Relaxed crystal structures

Ag3PTe4 (Pmn21), relaxed in HSE06:
{"group": "Pmn2_1", "cell": {"a": 8.795, "b": 7.638, "c": 7.311}, "sites": [["Ag", "2a", 0, 0.1429, 0], ["Ag", "4b", 0.239, 0.3133, 0.471], ["P", "2a", 0, 0.8201, 0.4879], ["Te", "2a", 0, 0.12, 0.6128], ["Te", "2a", 0, 0.8071, 0.1491], ["Te", "4b", 0.2316, 0.6641, 0.5944]]}

Ag3PSe4 (P-43m), relaxed in HSE06:
{"group": "P-43m", "cell": {"a": 5.899}, "sites": [["Ag", "3c", 0, 0.5, 0.5], ["P", "1a", 0, 0, 0], ["Se", "4e", 0.2182, 0.2182, 0.2182]]}

Ag3PSe4 (I-42m), relaxed in HSE06:
{"group": "I-42m", "cell": {"a": 5.987, "c": 11.381}, "sites": [["Ag", "2b", 0, 0, 0.5], ["Ag", "4d", 0, 0.5, 0.25], ["P", "2a", 0, 0, 0], ["Se", "8i", 0.215, 0.215, 0.1127]]}

Au3PS4 (I-42m), relaxed in HSE06:
{"group": "I-42m", "cell": {"a": 5.583, "c": 10.859}, "sites": [["Au", "2b", 0, 0, 0.5], ["Au", "4d", 0, 0.5, 0.25], ["P", "2a", 0, 0, 0], ["S", "8i", 0.2147, 0.2147, 0.11]]}

Ag3SbS4 (Pmn21), relaxed in HSE06:
{"group": "Pmn2_1", "cell": {"a": 8.144, "b": 7.14, "c": 6.779}, "sites": [["Ag", "2a", 0, 0.1498, 0], ["Ag", "4b", 0.2442, 0.3232, 0.4846], ["Sb", "2a", 0, 0.8243, 0.4957], ["S", "2a", 0, 0.1329, 0.6182], ["S", "2a", 0, 0.8194, 0.1487], ["S", "4b", 0.2374, 0.6668, 0.6082]]}

Ag3SbSe4 (Pmn21), relaxed in HSE06:
{"group": "Pmn2_1", "cell": {"a": 8.512, "b": 7.446, "c": 7.066}, "sites": [["Ag", "2a", 0, 0.1497, 0], ["Ag", "4b", 0.2418, 0.3188, 0.4756], ["Sb", "2a", 0, 0.8242, 0.4892], ["Se", "2a", 0, 0.1377, 0.6175], ["Se", "2a", 0, 0.8169, 0.1344], ["Se", "4b", 0.2413, 0.6614, 0.6018]]}

Ag3SbO4 (Pmn21), relaxed in HSE06:
{"group": "Pmn2_1", "cell": {"a": 7.197, "b": 6.53, "c": 5.788}, "sites": [["Ag", "2a", 0, 0.1724, 0], ["Ag", "4b", 0.2222, 0.3231, 0.4769], ["Sb", "2a", 0, 0.8144, 0.4656], ["O", "2a", 0, 0.0794, 0.5912], ["O", "2a", 0, 0.8262, 0.1415], ["O", "4b", 0.2127, 0.6716, 0.5658]]}

Ag3AsO4 (Pmn21), relaxed in HSE06:
{"group": "Pmn2_1", "cell": {"a": 6.945, "b": 6.332, "c": 5.688}, "sites": [["Ag", "2a", 0, 0.1687, 0], ["Ag", "4b", 0.2205, 0.3108, 0.469], ["As", "2a", 0, 0.8052, 0.4656], ["O", "2a", 0, 0.0481, 0.5885], ["O", "2a", 0, 0.822, 0.1695], ["O", "4b", 0.1989, 0.6717, 0.555]]}
